Relaxed surfaces of Mg2BeIr5B2 (P4/mbm)

Miller indices refer to the conventional cell with roughly a = 9.2 Å, c = 2.9 Å. A slab's termination, or an adsorbate's site, needn't be the most stable one. Unless it was free, the lattice is the bulk crystal's, which may come from another functional.

A (110) slab (8 B, 4 Be, 20 Ir and 8 Mg atoms), relaxed in r2SCAN:
40
Lattice="2.8788 0 0 0 13.0246 0 0 0 27.3446" pbc="T T F"
Be 0 12.852 7.597
B 0 9.614 7.934
Ir 1.439 11.124 8.101
Mg 0 3.326 8.179
Ir 1.439 8.223 8.249
Ir 1.439 0.955 8.919
Ir 1.439 5.73 8.989
B 0 1.611 10.434
Ir 1.439 3.279 10.432
B 0 4.995 10.354
Ir 1.439 9.764 10.447
Mg 0 12.064 10.418
Mg 0 7.5 10.593
Ir 1.439 0.919 11.88
Ir 1.439 5.581 11.907
B 0 9.809 12.007
Mg 0 3.281 12.721
Ir 1.439 8.351 12.822
Ir 1.439 11.256 12.783
Be 0 0.02 13.694
Be 0 6.533 13.65
Ir 1.439 1.839 14.523
Ir 1.439 4.744 14.561
Mg 0 9.793 14.624
B 0 3.297 15.338
Ir 1.439 12.093 15.437
Ir 1.439 7.431 15.465
Mg 0 0.988 16.752
Ir 1.439 3.252 16.898
Mg 0 5.552 16.926
B 0 8.123 16.91
Ir 1.439 9.791 16.913
B 0 11.507 16.991
Ir 1.439 7.467 18.426
Ir 1.439 12.242 18.356
Ir 1.439 1.711 19.096
Ir 1.439 4.612 19.244
Mg 0 9.839 19.166
B 0 3.102 19.411
Be 0 6.34 19.748

A (110) slab (8 B, 4 Be, 20 Ir and 8 Mg atoms), relaxed in r2SCAN with the first 14 atoms held:
40
Lattice="2.8788 0 0 0 13.0246 0 0 0 26.4552" pbc="T T F"
Ir 1.439 7.402 11.873
Ir 1.439 12.135 11.873
B 0 3.256 12.11
Mg 0 9.768 12.706
Ir 1.439 1.8 12.783
Ir 1.439 4.713 12.783
Be 0 0 13.672
Be 0 6.512 13.672
Mg 0 3.256 14.639
Ir 1.439 8.312 14.562
Ir 1.439 11.225 14.562
B 0 9.768 15.235
Ir 1.439 0.889 15.472
Ir 1.439 5.623 15.472
Be 0 0.086 7.521
Be 0 6.427 7.521
Ir 1.439 1.785 8.137
Ir 1.439 4.727 8.137
Mg 0 9.768 8.139
B 0 3.256 8.452
Ir 1.439 7.483 8.911
Ir 1.439 12.053 8.911
Mg 0 0.962 10.415
Mg 0 5.551 10.415
B 0 8.103 10.441
Ir 1.439 9.768 10.433
B 0 11.434 10.441
Ir 1.439 3.256 10.453
Mg 0 7.508 16.813
Mg 0 12.028 16.813
Ir 1.439 3.256 16.914
Ir 1.439 9.768 16.871
B 0 1.542 17.002
B 0 4.97 17.002
Ir 1.439 0.784 18.371
Ir 1.439 5.728 18.371
Ir 1.439 8.278 19.09
Ir 1.439 11.259 19.09
Mg 0 3.256 19.151
B 0 9.768 19.215

A (210) slab (12 B, 6 Be, 30 Ir and 12 Mg atoms), relaxed in r2SCAN with the first 20 atoms held:
60
Lattice="2.8788 0 0 0 20.5936 0 0 0 25.9874" pbc="T T F"
Ir 1.439 2.706 11.292
Ir 1.439 5.545 11.279
B 0 18.987 11.39
B 0 13.88 11.473
Ir 1.439 12.285 11.651
Ir 1.439 0 11.925
Be 0 10.297 11.925
Ir 1.439 8.308 12.2
B 0 6.714 12.378
B 0 1.607 12.461
Ir 1.439 15.049 12.572
Ir 1.439 17.888 12.559
Mg 0 4.006 13.261
Ir 1.439 10.571 13.914
Mg 0 13.08 13.872
Ir 1.439 6.178 13.985
Be 0 16.475 13.985
Ir 1.439 1.785 14.056
Mg 0 19.87 14.097
Mg 0 8.35 14.709
Ir 1.439 11.083 7.369
Ir 1.439 13.729 7.373
B 0 15.178 7.472
B 0 1.45 7.591
B 0 6.678 7.732
Ir 1.439 20.551 7.674
Ir 1.439 8.2 7.771
Be 0 18.494 7.902
Ir 1.439 16.529 8.115
B 0 9.876 8.269
Ir 1.439 2.734 8.368
Ir 1.439 5.411 8.432
Mg 0 12.212 9.32
Mg 0 0.785 9.838
Ir 1.439 18.816 9.807
Be 0 4.075 9.911
Ir 1.439 14.405 9.912
Mg 0 7.552 10.006
Ir 1.439 9.966 9.952
Mg 0 16.575 10.595
Ir 1.439 15.07 15.364
Ir 1.439 17.909 15.379
B 0 10.79 15.488
B 0 5.598 15.567
Ir 1.439 4.04 15.732
Ir 1.439 12.36 16.032
Be 0 2.004 16.07
Ir 1.439 0.033 16.251
B 0 14.014 16.567
B 0 18.986 16.625
Ir 1.439 6.734 16.73
Ir 1.439 9.686 16.732
Mg 0 16.403 17.377
Be 0 8.216 17.709
Ir 1.439 2.405 17.914
Mg 0 4.754 18.009
Ir 1.439 14.081 18.114
Mg 0 11.586 18.201
Ir 1.439 18.583 18.153
Mg 0 0.25 18.642

A (100) slab (8 B, 4 Be, 20 Ir and 8 Mg atoms), relaxed in r2SCAN:
40
Lattice="2.8788 0 0 0 9.2098 0 0 0 31.9373" pbc="T T F"
Ir 1.439 5.089 7.409
Mg 0 7.344 7.494
B 0 1.331 8.206
Ir 1.439 2.728 8.402
Ir 1.439 9.175 8.887
Be 0 4.674 9.172
Ir 1.439 6.547 9.727
B 0 8.047 10.256
Mg 0 1.593 10.712
Ir 1.439 3.952 11
Ir 1.439 8.588 11.735
Mg 0 6.241 12.045
B 0 3.387 12.519
Ir 1.439 1.899 13.042
Be 0 0.006 13.672
Ir 1.439 4.628 13.655
Ir 1.439 7.323 14.278
B 0 5.82 14.869
Mg 0 3.038 15.32
Ir 1.439 0.683 15.578
Ir 1.439 5.288 16.359
Mg 0 7.643 16.617
B 0 1.215 17.069
Ir 1.439 2.718 17.659
Ir 1.439 0.023 18.282
Be 0 4.611 18.265
Ir 1.439 6.504 18.895
B 0 7.992 19.418
Mg 0 1.636 19.893
Ir 1.439 3.983 20.202
Ir 1.439 8.556 20.937
Mg 0 6.198 21.225
B 0 3.442 21.682
Ir 1.439 1.942 22.21
Be 0 0.069 22.765
Ir 1.439 4.571 23.05
Ir 1.439 7.333 23.535
B 0 5.936 23.732
Mg 0 2.739 24.443
Ir 1.439 0.484 24.528

A (310) slab (16 B, 8 Be, 40 Ir and 16 Mg atoms), relaxed in r2SCAN with the first 29 atoms held:
80
Lattice="2.8788 0 0 0 29.1238 0 0 0 25.5961" pbc="T T F"
Mg 0 6.257 10.723
B 0 26.153 10.83
Ir 1.439 8.746 11.036
Ir 1.439 1.312 11.343
Ir 1.439 22.087 11.443
Ir 1.439 13.106 11.587
Ir 1.439 27.668 11.587
Ir 1.439 4.124 11.731
Ir 1.439 24.899 11.832
Ir 1.439 17.465 12.138
B 0 0.059 12.345
Mg 0 19.954 12.452
Mg 0 15.154 12.611
B 0 5.126 12.985
Ir 1.439 6.73 13.034
Be 0 8.737 13.044
Be 0 23.299 13.044
Ir 1.439 10.744 13.053
B 0 12.348 13.102
Mg 0 2.321 13.476
Mg 0 26.644 13.635
B 0 17.415 13.742
Ir 1.439 0.009 13.949
Ir 1.439 21.699 14.255
Ir 1.439 13.35 14.356
Ir 1.439 4.369 14.5
Ir 1.439 18.93 14.5
Ir 1.439 24.511 14.644
Ir 1.439 16.162 14.744
Be 0 26.319 7.204
Ir 1.439 24.344 7.324
B 0 22.908 7.444
Ir 1.439 28.261 7.358
B 0 0.633 7.506
Be 0 11.609 7.61
Mg 0 15.064 7.8
Mg 0 19.567 7.775
Ir 1.439 17.364 8.222
B 0 5.729 8.356
Ir 1.439 1.77 8.464
Ir 1.439 10.069 8.525
Ir 1.439 21.775 8.499
Ir 1.439 7.235 8.611
Ir 1.439 12.941 8.8
Ir 1.439 4.391 8.883
Ir 1.439 26.227 9.27
B 0 8.748 9.39
Mg 0 28.73 9.625
Mg 0 23.868 9.763
B 0 13.916 10.103
Be 0 17.512 10.115
Be 0 2.867 10.18
Ir 1.439 15.472 10.172
Ir 1.439 19.517 10.152
B 0 21.107 10.156
Mg 0 11.048 10.592
Ir 1.439 8.749 15.047
Mg 0 11.151 15.342
B 0 20.461 15.259
Mg 0 6.455 15.374
Ir 1.439 2.03 15.931
Be 0 14.539 15.874
Ir 1.439 27.102 15.871
B 0 25.427 16.015
Be 0 29.086 15.981
B 0 3.634 16.054
Mg 0 22.776 16.403
B 0 8.608 16.736
Mg 0 17.914 16.68
Ir 1.439 20.425 16.8
Ir 1.439 4.689 17.224
Ir 1.439 12.98 17.235
Ir 1.439 15.581 17.318
Ir 1.439 7.271 17.449
Ir 1.439 10.151 17.48
Ir 1.439 24.827 17.481
B 0 11.652 17.735
Ir 1.439 0.151 17.862
Mg 0 27.02 18.247
Mg 0 2.489 18.272
